Relaxed structures: P63/mmc Pt2Si3(0001) on P63/mmc Cr2AlC(0001)

7 cells of Pt2Si3(0001) on 13 of Cr2AlC(0001), with [1-540] along [7-5-20]; the film is strained by −1.4% and −1.4% in the plane and +1.2% along its normal. The learned potential PET-MAD placed the film on the substrate, for up to three pairs of terminations. DFT then relaxed up to 6 Å on each side of the interface, with the rest of the substrate held and the rest of the film rigid, and the same atoms of each slab alone.

The interface (26 Al, 26 C, 52 Cr, 28 Pt and 42 Si atoms), relaxed in r2SCAN+rVV10:
174
Lattice="-2.8242 9.7834 0 -7.0606 -7.3376 0 0 0 36" pbc="T T F"
Al -7.065 -5.701 6.564
Al -5.653 -3.255 6.564
Al -7.065 -0.809 6.564
Al -4.241 -0.809 6.564
Al -1.417 -0.809 6.564
Al -8.477 1.637 6.564
Al -5.653 1.637 6.564
Al -2.829 1.637 6.564
Al -7.065 4.082 6.564
Al -4.241 4.082 6.564
Al -1.417 4.082 6.564
Al -5.653 6.528 6.564
Al -2.829 6.528 6.564
Cr -7.061 -4.073 8.74
Cr -4.237 -4.074 8.74
Cr -8.473 -1.628 8.74
Cr -5.649 -1.628 8.74
Cr -2.824 -1.628 8.74
Cr -7.061 0.818 8.74
Cr -4.237 0.818 8.74
Cr -1.412 0.818 8.74
Cr -8.473 3.264 8.74
Cr -5.649 3.264 8.74
Cr -2.824 3.264 8.74
Cr -4.237 5.71 8.74
Cr -2.824 8.156 8.74
C -7.061 -7.334 9.797
C -5.649 -4.888 9.797
C -7.061 -2.442 9.797
C -4.236 -2.442 9.797
C -8.473 0.004 9.797
C -5.649 0.004 9.797
C -2.824 0.004 9.797
C -7.061 2.45 9.797
C -4.236 2.45 9.797
C -1.412 2.45 9.797
C -5.649 4.895 9.797
C -2.824 4.895 9.797
C -4.236 7.341 9.797
Cr -7.06 -5.704 10.879
Cr -5.647 -3.258 10.879
Cr -7.06 -0.813 10.879
Cr -4.235 -0.813 10.879
Cr -1.411 -0.813 10.879
Cr -8.472 1.633 10.879
Cr -5.647 1.633 10.879
Cr -2.823 1.633 10.879
Cr -7.06 4.079 10.879
Cr -4.235 4.079 10.879
Cr -1.411 4.079 10.879
Cr -5.647 6.525 10.879
Cr -2.823 6.525 10.879
Al -4.263 -4.061 12.941
Al -2.846 -1.594 12.947
Al -1.41 0.813 12.946
Al -8.496 3.227 12.947
Al -5.651 3.228 12.938
Al -2.783 3.258 12.946
Al -4.215 5.72 12.939
Al -7.051 -4.058 12.969
Al -8.447 -1.635 12.983
Al -5.658 -1.609 12.985
Al -7.076 0.794 12.983
Al -4.259 0.809 12.967
Al -2.813 8.135 12.966
Cr -7.068 -5.693 15.028
Cr -1.399 -0.814 15.023
Cr -2.826 1.613 15.017
Cr -7.098 4.045 14.958
Cr -4.199 4.056 14.956
Cr -5.667 6.568 14.963
Cr -5.665 -3.189 15.085
Cr -4.27 -0.809 15.107
Cr -8.468 1.6 15.097
Cr -5.701 1.58 15.081
Cr -1.388 4.103 15.099
Cr -2.76 6.499 15.075
Cr -7.06 -0.814 15.187
C -5.655 4.89 15.862
C -5.628 -4.861 16.023
C -4.273 2.453 16.009
C -4.221 7.297 16.01
C -2.804 0.003 16.098
C -0.012 0.015 16.103
C -1.418 2.431 16.097
C -2.836 4.856 16.149
C -4.206 -2.435 16.165
C -7.09 2.465 16.155
C -7.057 -2.439 16.267
C -8.48 -0.004 16.261
C -5.654 0.009 16.271
Cr -4.163 -4.137 17.046
Cr -5.645 3.363 17.034
Cr -4.33 5.662 17.03
Cr -2.728 -1.621 17.132
Cr -2.845 3.175 17.123
Cr -8.531 3.324 17.128
Cr -7.017 -4.149 17.196
Cr -1.416 0.819 17.164
Cr -4.183 0.903 17.178
Cr -2.927 8.156 17.186
Cr -8.526 -1.674 17.32
Cr -5.589 -1.642 17.34
Cr -7.089 0.883 17.321
Si -5.214 -3.842 19.049
Si -3.615 -0.551 19.017
Si -9.007 1.99 19.036
Si -5.252 2.361 19.035
Si -1.46 3.45 19.04
Si -7.126 -0.813 19.076
Si -3.735 6.408 19.058
Pt -5.743 4.749 19.49
Pt -3.047 1.686 19.631
Pt -6.768 -5.538 19.655
Pt -1.374 -1.205 19.721
Pt -5.238 -1.789 20.133
Pt -7.033 1.3 20.125
Pt -1.917 5.441 20.139
Si -7.512 3.815 21.047
Si -3.844 4.198 21.056
Si -4.953 0.646 21.154
Si -3.044 -2.354 21.267
Si -9.127 0.411 21.276
Si -1.388 1.135 21.402
Si -6.995 -2.719 21.485
Pt -5.687 5.295 22.428
Pt -6.709 -4.856 22.543
Pt -3.497 2.171 22.479
Pt -1.227 -1 22.562
Pt -4.974 -1.289 22.71
Pt -7.391 1.861 22.67
Pt -1.82 5.699 22.751
Si -4.864 -3.607 23.491
Si -7.044 -0.385 23.531
Si -3.192 -0.023 23.534
Si -5.506 3.085 23.484
Si -1.677 3.398 23.496
Si -3.929 6.528 23.5
Si -9.356 2.737 23.551
Si -6.696 -4.948 25.034
Si -5.082 -1.454 25.034
Si -1.249 -1.104 25.034
Si -7.301 1.691 25.034
Si -3.468 2.04 25.034
Si -5.687 5.185 25.034
Si -1.855 5.534 25.034
Pt -4.882 -3.667 25.942
Pt -7.101 -0.522 25.942
Pt -3.268 -0.173 25.942
Pt -9.32 2.623 25.942
Pt -5.487 2.972 25.942
Pt -1.654 3.321 25.942
Pt -3.873 6.466 25.942
Si -6.893 -2.729 27.38
Si -3.061 -2.38 27.38
Si -9.112 0.416 27.38
Si -5.279 0.765 27.38
Si -1.447 1.114 27.38
Si -7.498 3.91 27.38
Si -3.666 4.259 27.38
Pt -4.875 -3.659 28.676
Pt -7.095 -0.514 28.676
Pt -3.262 -0.165 28.676
Pt -9.314 2.63 28.676
Pt -5.481 2.98 28.676
Pt -1.648 3.329 28.676
Pt -3.867 6.474 28.676
Si -6.691 -4.939 29.407
Si -5.077 -1.445 29.407
Si -1.245 -1.096 29.407
Si -7.296 1.699 29.407
Si -3.464 2.049 29.407
Si -5.683 5.193 29.407
Si -1.85 5.543 29.407

The strained slab of P63/mmc Pt2Si3(0001) alone (28 Pt and 42 Si atoms), relaxed in r2SCAN+rVV10:
70
Lattice="-2.8242 9.7834 0 -7.0606 -7.3376 0 0 0 24" pbc="T T F"
Si -4.581 -3.99 6.921
Si -6.8 -0.844 6.921
Si -2.967 -0.497 6.921
Si -9.02 2.299 6.921
Si -5.185 2.648 6.921
Si -1.353 2.999 6.921
Si -3.573 6.142 6.921
Pt -6.389 -5.274 7.601
Pt -4.776 -1.78 7.601
Pt -6.994 1.365 7.601
Pt -3.16 1.713 7.6
Pt -5.381 4.858 7.601
Pt -1.548 5.208 7.6
Pt -3.767 8.351 7.6
Si -6.613 -3.041 8.977
Si -2.78 -2.692 8.976
Si -8.831 0.103 8.976
Si -4.999 0.453 8.976
Si -1.165 0.801 8.977
Si -7.218 3.598 8.978
Si -3.385 3.947 8.976
Pt -6.451 -5.238 10.333
Pt -4.837 -1.744 10.333
Pt -7.057 1.401 10.333
Pt -3.224 1.751 10.333
Pt -5.443 4.895 10.333
Pt -1.61 5.244 10.333
Pt -3.829 8.39 10.333
Si -4.635 -3.966 11.24
Si -6.854 -0.822 11.24
Si -3.022 -0.472 11.24
Si -9.073 2.323 11.24
Si -5.241 2.673 11.24
Si -1.408 3.022 11.24
Si -3.627 6.167 11.24
Si -6.434 -5.282 12.745
Si -4.82 -1.787 12.745
Si -7.039 1.357 12.745
Si -3.206 1.707 12.745
Si -5.425 4.851 12.745
Si -1.592 5.201 12.745
Si -3.811 8.345 12.745
Pt -4.62 -4 13.653
Pt -6.839 -0.856 13.653
Pt -3.006 -0.506 13.653
Pt -9.058 2.289 13.653
Pt -5.225 2.638 13.653
Pt -1.392 2.988 13.653
Pt -3.611 6.132 13.653
Si -6.631 -3.063 15.091
Si -2.798 -2.713 15.091
Si -8.85 0.082 15.091
Si -5.017 0.431 15.091
Si -1.185 0.781 15.091
Si -7.236 3.576 15.091
Si -3.404 3.925 15.091
Pt -4.613 -3.993 16.386
Pt -6.832 -0.848 16.386
Pt -3 -0.499 16.386
Pt -9.051 2.297 16.386
Pt -5.219 2.646 16.386
Pt -1.386 2.995 16.386
Pt -3.605 6.14 16.386
Si -6.429 -5.273 17.118
Si -4.815 -1.779 17.118
Si -7.034 1.366 17.118
Si -3.202 1.715 17.118
Si -5.42 4.86 17.118
Si -1.588 5.209 17.118
Si -3.807 8.354 17.118

The interface (26 Al, 26 C, 52 Cr, 28 Pt and 42 Si atoms), relaxed in r2SCAN+rVV10:
174
Lattice="-2.8242 9.7834 0 -7.0606 -7.3376 0 0 0 35.84" pbc="T T F"
Al -7.065 -5.701 6.555
Al -5.653 -3.255 6.555
Al -7.065 -0.809 6.555
Al -4.241 -0.809 6.555
Al -1.417 -0.809 6.555
Al -8.477 1.637 6.555
Al -5.653 1.637 6.555
Al -2.829 1.637 6.555
Al -7.065 4.082 6.555
Al -4.241 4.082 6.555
Al -1.417 4.082 6.555
Al -5.653 6.528 6.555
Al -2.829 6.528 6.555
Cr -7.061 -4.073 8.731
Cr -4.237 -4.074 8.731
Cr -8.473 -1.628 8.731
Cr -5.649 -1.628 8.731
Cr -2.824 -1.628 8.731
Cr -7.061 0.818 8.731
Cr -4.237 0.818 8.731
Cr -1.412 0.818 8.731
Cr -8.473 3.264 8.731
Cr -5.649 3.264 8.731
Cr -2.824 3.264 8.731
Cr -4.237 5.71 8.731
Cr -2.824 8.156 8.731
C -7.061 -7.334 9.789
C -5.649 -4.888 9.789
C -7.061 -2.442 9.789
C -4.236 -2.442 9.789
C -8.473 0.004 9.789
C -5.649 0.004 9.789
C -2.824 0.004 9.789
C -7.061 2.45 9.789
C -4.236 2.45 9.789
C -1.412 2.45 9.789
C -5.649 4.895 9.789
C -2.824 4.895 9.789
C -4.236 7.341 9.789
Cr -7.06 -5.704 10.87
Cr -5.647 -3.258 10.87
Cr -7.06 -0.813 10.87
Cr -4.235 -0.813 10.87
Cr -1.411 -0.813 10.87
Cr -8.472 1.633 10.87
Cr -5.647 1.633 10.87
Cr -2.823 1.633 10.87
Cr -7.06 4.079 10.87
Cr -4.235 4.079 10.87
Cr -1.411 4.079 10.87
Cr -5.647 6.525 10.87
Cr -2.823 6.525 10.87
Al -7.089 -4.06 12.932
Al -4.206 -4.064 12.932
Al -5.669 -1.59 12.936
Al -4.236 0.813 12.939
Al -1.439 0.773 12.939
Al -8.473 3.222 12.931
Al -5.603 3.255 12.939
Al -2.812 -1.652 12.961
Al -8.485 -1.606 12.978
Al -7.084 0.812 12.96
Al -2.814 3.278 12.961
Al -4.208 5.702 12.983
Al -2.84 8.129 12.981
Cr -7.104 -5.745 14.94
Cr -5.652 -3.209 14.942
Cr -7.012 4.049 14.946
Cr -4.22 -0.822 15.016
Cr -5.661 1.618 15.018
Cr -2.828 1.641 15.018
Cr -1.401 -0.86 15.107
Cr -7.106 -0.805 15.102
Cr -8.526 1.572 15.08
Cr -4.206 4.107 15.105
Cr -1.437 4.148 15.072
Cr -5.577 6.505 15.078
Cr -2.826 6.522 15.215
C -5.652 -4.891 15.817
C -4.217 -2.482 16.027
C -7.104 2.445 16.023
C -1.391 2.48 16.012
C -7.032 -2.428 16.134
C -5.642 0 16.081
C -2.83 0.004 16.092
C -0.032 0.017 16.147
C -4.239 2.435 16.086
C -5.649 4.853 16.143
C -8.482 0.012 16.293
C -2.811 4.89 16.29
C -4.245 7.324 16.296
Cr -6.972 -4.128 17.002
Cr -4.333 -4.135 17.012
Cr -8.473 3.375 17.012
Cr -5.572 -1.605 17.111
Cr -4.246 0.814 17.131
Cr -1.476 0.882 17.122
Cr -5.672 3.17 17.123
Cr -2.918 -1.628 17.208
Cr -7.01 0.893 17.205
Cr -2.78 3.175 17.204
Cr -8.404 -1.664 17.349
Cr -4.299 5.658 17.351
Cr -2.831 8.228 17.355
Si -7.897 -3.744 18.993
Si -3.511 -3.51 18.993
Si -8.323 2.349 18.992
Si -6.261 -0.497 19.052
Si -2.079 -0.299 19.058
Si -4.332 3.23 19.057
Si -2.817 6.516 19.143
Pt -5.634 -4.907 19.521
Pt -4.093 -1.411 19.907
Pt -6.204 1.806 19.891
Pt -2.359 2.035 19.908
Pt -7.908 -1.746 20.24
Pt -4.604 5.281 20.242
Pt -2.99 8.685 20.242
Si -7.361 -6.122 20.904
Si -5.839 -2.795 20.897
Si -4.224 0.809 20.907
Si -6.543 4.004 20.891
Si -7.982 0.485 21.081
Si -2.63 4.231 21.082
Si -4.894 7.504 21.076
Si -5.654 -4.895 22.326
Si -4.102 -1.388 22.427
Si -6.211 1.786 22.421
Si -2.421 2.032 22.43
Si -7.89 -1.747 22.631
Si -4.636 5.248 22.631
Si -3.03 8.725 22.631
Pt -5.844 -2.71 23.373
Pt -4.249 0.8 23.374
Pt -0.405 1.193 23.375
Pt -6.494 3.953 23.368
Pt -8.017 0.502 23.457
Pt -2.63 4.229 23.462
Pt -4.911 7.483 23.453
Si -7.662 -3.959 24.78
Si -3.829 -3.61 24.78
Si -6.048 -0.465 24.78
Si -2.215 -0.116 24.78
Si -8.267 2.68 24.78
Si -4.434 3.029 24.78
Si -2.82 6.523 24.78
Pt -5.847 -2.68 26.148
Pt -8.066 0.464 26.148
Pt -4.234 0.814 26.148
Pt -0.401 1.163 26.148
Pt -6.453 3.958 26.148
Pt -2.62 4.308 26.148
Pt -4.839 7.452 26.148
Si -5.646 -4.893 26.942
Si -7.865 -1.749 26.942
Si -4.032 -1.399 26.942
Si -6.251 1.745 26.942
Si -2.418 2.095 26.942
Si -4.637 5.239 26.942
Si -3.023 8.733 26.942
Si -5.847 -2.684 28.638
Si -8.066 0.46 28.638
Si -4.233 0.81 28.638
Si -0.4 1.159 28.638
Si -6.452 3.954 28.638
Si -2.619 4.304 28.638
Si -4.838 7.448 28.638
Pt -5.646 -4.897 29.285
Pt -7.865 -1.752 29.285
Pt -4.032 -1.403 29.285
Pt -6.251 1.742 29.285
Pt -2.418 2.091 29.285
Pt -4.637 5.236 29.285
Pt -3.023 8.73 29.285

The strained slab of P63/mmc Pt2Si3(0001) alone (28 Pt and 42 Si atoms), relaxed in r2SCAN+rVV10:
70
Lattice="-2.8242 9.7834 0 -7.0606 -7.3376 0 0 0 24" pbc="T T F"
Si -7.665 -3.971 7.016
Si -3.832 -3.622 7.016
Si -6.051 -0.477 7.016
Si -2.218 -0.128 7.016
Si -8.27 2.668 7.016
Si -4.437 3.017 7.016
Si -2.823 6.511 7.016
Pt -5.649 -4.898 7.809
Pt -7.868 -1.754 7.809
Pt -4.036 -1.404 7.809
Pt -6.255 1.741 7.809
Pt -2.422 2.09 7.809
Pt -4.641 5.235 7.809
Pt -3.027 8.729 7.809
Si -5.854 -2.685 8.774
Si -8.073 0.46 8.774
Si -4.24 0.809 8.774
Si -0.407 1.159 8.774
Si -6.459 3.954 8.774
Si -2.626 4.303 8.774
Si -4.845 7.448 8.774
Si -5.653 -4.903 10.312
Si -7.872 -1.758 10.312
Si -4.039 -1.409 10.312
Si -6.258 1.736 10.312
Si -2.425 2.085 10.312
Si -4.644 5.23 10.312
Si -3.03 8.724 10.312
Pt -5.856 -2.691 11.178
Pt -8.075 0.453 11.178
Pt -4.242 0.803 11.178
Pt -0.409 1.152 11.178
Pt -6.461 3.947 11.178
Pt -2.628 4.297 11.178
Pt -4.847 7.441 11.178
Si -7.663 -3.97 12.547
Si -3.83 -3.621 12.547
Si -6.049 -0.476 12.547
Si -2.216 -0.127 12.547
Si -8.268 2.668 12.547
Si -4.435 3.018 12.547
Si -2.821 6.512 12.547
Pt -5.848 -2.692 13.914
Pt -8.067 0.453 13.914
Pt -4.234 0.803 13.914
Pt -0.402 1.152 13.914
Pt -6.454 3.947 13.914
Pt -2.621 4.296 13.914
Pt -4.84 7.441 13.914
Si -5.646 -4.905 14.709
Si -7.866 -1.76 14.709
Si -4.033 -1.411 14.709
Si -6.252 1.734 14.709
Si -2.419 2.084 14.709
Si -4.638 5.228 14.709
Si -3.024 8.722 14.709
Si -5.848 -2.696 16.404
Si -8.067 0.449 16.404
Si -4.234 0.798 16.404
Si -0.401 1.148 16.404
Si -6.453 3.943 16.404
Si -2.62 4.292 16.404
Si -4.839 7.437 16.404
Pt -5.647 -4.908 17.051
Pt -7.866 -1.763 17.051
Pt -4.033 -1.414 17.051
Pt -6.252 1.731 17.051
Pt -2.419 2.08 17.051
Pt -4.638 5.225 17.051
Pt -3.024 8.719 17.051

The interface (26 Al, 26 C, 52 Cr, 28 Pt and 42 Si atoms), relaxed in r2SCAN+rVV10:
174
Lattice="-2.8242 9.7834 0 -7.0606 -7.3376 0 0 0 38.4" pbc="T T F"
Al -7.065 -5.701 7.695
Al -5.653 -3.255 7.695
Al -7.065 -0.809 7.695
Al -4.241 -0.809 7.695
Al -1.417 -0.809 7.695
Al -8.477 1.637 7.695
Al -5.653 1.637 7.695
Al -2.829 1.637 7.695
Al -7.065 4.082 7.695
Al -4.241 4.082 7.695
Al -1.417 4.082 7.695
Al -5.653 6.528 7.695
Al -2.829 6.528 7.695
Cr -7.061 -4.073 9.871
Cr -4.237 -4.074 9.871
Cr -8.473 -1.628 9.871
Cr -5.649 -1.628 9.871
Cr -2.824 -1.628 9.871
Cr -7.061 0.818 9.871
Cr -4.237 0.818 9.871
Cr -1.412 0.818 9.871
Cr -8.473 3.264 9.871
Cr -5.649 3.264 9.871
Cr -2.824 3.264 9.871
Cr -4.237 5.71 9.871
Cr -2.824 8.156 9.871
C -7.061 -7.334 10.928
C -5.649 -4.888 10.928
C -7.061 -2.442 10.928
C -4.236 -2.442 10.928
C -8.473 0.004 10.928
C -5.649 0.004 10.928
C -2.824 0.004 10.928
C -7.061 2.45 10.928
C -4.236 2.45 10.928
C -1.412 2.45 10.928
C -5.649 4.895 10.928
C -2.824 4.895 10.928
C -4.236 7.341 10.928
Cr -7.06 -5.704 12.01
Cr -5.647 -3.258 12.01
Cr -7.06 -0.813 12.01
Cr -4.235 -0.813 12.01
Cr -1.411 -0.813 12.01
Cr -8.472 1.633 12.01
Cr -5.647 1.633 12.01
Cr -2.823 1.633 12.01
Cr -7.06 4.079 12.01
Cr -4.235 4.079 12.01
Cr -1.411 4.079 12.01
Cr -5.647 6.525 12.01
Cr -2.823 6.525 12.01
Al -7.089 -4.052 14.053
Al -4.202 -4.067 14.055
Al -8.479 -1.596 14.115
Al -5.659 -1.573 14.077
Al -2.827 -1.639 14.098
Al -7.067 0.818 14.1
Al -4.238 0.811 14.088
Al -1.458 0.775 14.075
Al -8.481 3.221 14.052
Al -5.593 3.235 14.076
Al -2.816 3.262 14.098
Al -4.203 5.694 14.116
Al -2.851 8.129 14.115
Cr -7.117 -5.745 16.035
Cr -5.65 -3.194 16.04
Cr -7.008 4.033 16.036
Cr -7.078 -0.787 16.249
Cr -4.226 -0.783 16.213
Cr -1.429 -0.849 16.245
Cr -8.508 1.557 16.193
Cr -5.629 1.593 16.213
Cr -2.861 1.621 16.206
Cr -4.2 4.072 16.241
Cr -1.45 4.14 16.188
Cr -5.577 6.524 16.187
Cr -2.825 6.519 16.344
C -5.65 -4.895 16.916
C -1.421 2.457 17.136
C -7.034 -2.435 17.231
C -4.221 -2.449 17.15
C -0.026 0.014 17.23
C -7.071 2.428 17.151
C -5.652 4.857 17.216
C -5.632 -0.011 17.34
C -2.825 0.015 17.331
C -4.253 2.43 17.324
C -8.476 0.002 17.422
C -2.823 4.89 17.417
C -4.239 7.331 17.424
Cr -7 -4.138 18.066
Cr -4.314 -4.114 18.068
Cr -8.459 3.346 18.074
Cr -5.596 -1.7 18.284
Cr -2.893 -1.648 18.328
Cr -7.044 0.878 18.338
Cr -1.386 0.901 18.274
Cr -5.728 3.244 18.273
Cr -2.779 3.207 18.324
Cr -8.392 -1.68 18.421
Cr -4.232 0.814 18.433
Cr -4.327 5.649 18.421
Cr -2.828 8.248 18.422
Si -5.659 -4.888 20.007
Pt -7.849 -3.956 20.392
Pt -3.757 -3.456 20.393
Pt -8.188 2.536 20.401
Pt -6.19 -0.416 20.466
Pt -2.194 -0.253 20.454
Pt -4.327 3.125 20.454
Pt -2.831 6.522 20.523
Si -4.15 -1.334 21.221
Si -6.144 1.823 21.219
Si -2.418 1.963 21.224
Si -7.914 -1.812 21.314
Si -4.686 5.31 21.306
Si -2.948 8.734 21.307
Si -7.602 -4.091 22.752
Si -3.961 -3.643 22.756
Si -8.207 2.769 22.769
Si -6.109 -0.488 22.864
Si -2.183 -0.199 22.853
Si -4.393 3.058 22.853
Si -2.824 6.496 22.909
Pt -4.057 -1.403 23.746
Pt -6.196 1.746 23.747
Pt -2.41 2.019 23.749
Pt -5.654 -4.906 23.837
Pt -7.881 -1.865 23.772
Pt -4.707 5.273 23.765
Pt -2.934 8.74 23.768
Si -5.867 -2.636 25.116
Si -8.05 0.503 25.082
Si -0.43 1.202 25.114
Si -6.477 3.996 25.113
Si -2.671 4.33 25.087
Si -4.865 7.518 25.073
Si -4.261 0.869 25.183
Pt -5.718 -4.815 26.484
Pt -7.937 -1.67 26.484
Pt -4.104 -1.321 26.484
Pt -6.323 1.824 26.484
Pt -2.49 2.173 26.484
Pt -4.709 5.318 26.484
Pt -3.095 8.812 26.484
Si -7.735 -3.882 27.392
Si -3.902 -3.533 27.392
Si -6.121 -0.388 27.392
Si -2.288 -0.039 27.392
Si -8.34 2.756 27.392
Si -4.507 3.106 27.392
Si -2.893 6.6 27.392
Si -5.724 -4.808 28.899
Si -7.943 -1.663 28.899
Si -4.11 -1.314 28.899
Si -6.329 1.831 28.899
Si -2.496 2.18 28.899
Si -4.715 5.325 28.899
Si -3.101 8.819 28.899
Pt -7.741 -3.875 29.89
Pt -3.908 -3.526 29.89
Pt -6.127 -0.381 29.89
Pt -2.294 -0.031 29.89
Pt -8.346 2.764 29.89
Pt -4.513 3.113 29.89
Pt -2.899 6.607 29.89
Si -5.925 -2.594 30.734
Si -8.144 0.55 30.734
Si -4.311 0.9 30.734
Si -0.478 1.249 30.734
Si -6.53 4.044 30.734
Si -2.697 4.394 30.734
Si -4.916 7.538 30.734

The strained slab of P63/mmc Pt2Si3(0001) alone (28 Pt and 42 Si atoms), relaxed in r2SCAN+rVV10:
70
Lattice="-2.8242 9.7834 0 -7.0606 -7.3376 0 0 0 24" pbc="T T F"
Si -5.478 -5.674 6.714
Pt -3.986 -3.935 7.104
Pt -6.952 -3.887 7.154
Pt -6.074 -0.512 7.203
Pt -8.32 1.862 7.171
Pt -4.135 2.911 7.236
Pt -2.846 6.639 7.217
Pt -2.721 0.157 7.287
Si -1.893 2.341 7.585
Si -4.629 5.166 7.714
Si -3.532 8.835 7.703
Si -7.911 -1.785 7.845
Si -4.142 -1.68 7.818
Si -6.051 1.729 7.842
Si -7.387 -4.034 9.433
Si -3.896 -3.817 9.402
Si -8.242 2.561 9.42
Si -6.054 -0.576 9.539
Si -4.349 3.015 9.529
Si -2.867 6.519 9.517
Si -2.359 -0.063 9.572
Pt -7.912 -1.837 10.321
Pt -4.051 -1.586 10.331
Pt -6.163 1.667 10.314
Pt -2.265 2.201 10.282
Pt -4.665 5.225 10.331
Pt -3.108 8.76 10.281
Pt -5.563 -5.096 10.428
Si -8.077 0.455 11.62
Si -5.872 -2.756 11.707
Si -4.194 0.768 11.72
Si -0.397 1.132 11.765
Si -6.41 3.88 11.757
Si -2.612 4.284 11.803
Si -4.839 7.42 11.76
Pt -5.649 -4.932 13.062
Pt -7.868 -1.787 13.062
Pt -4.035 -1.438 13.062
Pt -6.254 1.707 13.062
Pt -2.421 2.056 13.062
Pt -4.64 5.201 13.062
Pt -3.027 8.695 13.062
Si -7.666 -3.999 13.97
Si -3.833 -3.65 13.97
Si -6.052 -0.505 13.97
Si -2.22 -0.156 13.97
Si -8.271 2.639 13.97
Si -4.439 2.989 13.97
Si -2.825 6.483 13.97
Si -5.655 -4.925 15.476
Si -7.874 -1.78 15.476
Si -4.041 -1.431 15.476
Si -6.26 1.714 15.476
Si -2.427 2.063 15.476
Si -4.646 5.208 15.476
Si -3.032 8.702 15.476
Pt -7.672 -3.992 16.467
Pt -3.839 -3.643 16.467
Pt -6.058 -0.498 16.467
Pt -2.225 -0.149 16.467
Pt -8.277 2.647 16.467
Pt -4.444 2.996 16.467
Pt -2.831 6.49 16.467
Si -5.856 -2.711 17.311
Si -8.075 0.433 17.311
Si -4.243 0.783 17.311
Si -0.41 1.132 17.311
Si -6.462 3.927 17.311
Si -2.629 4.277 17.311
Si -4.848 7.421 17.311
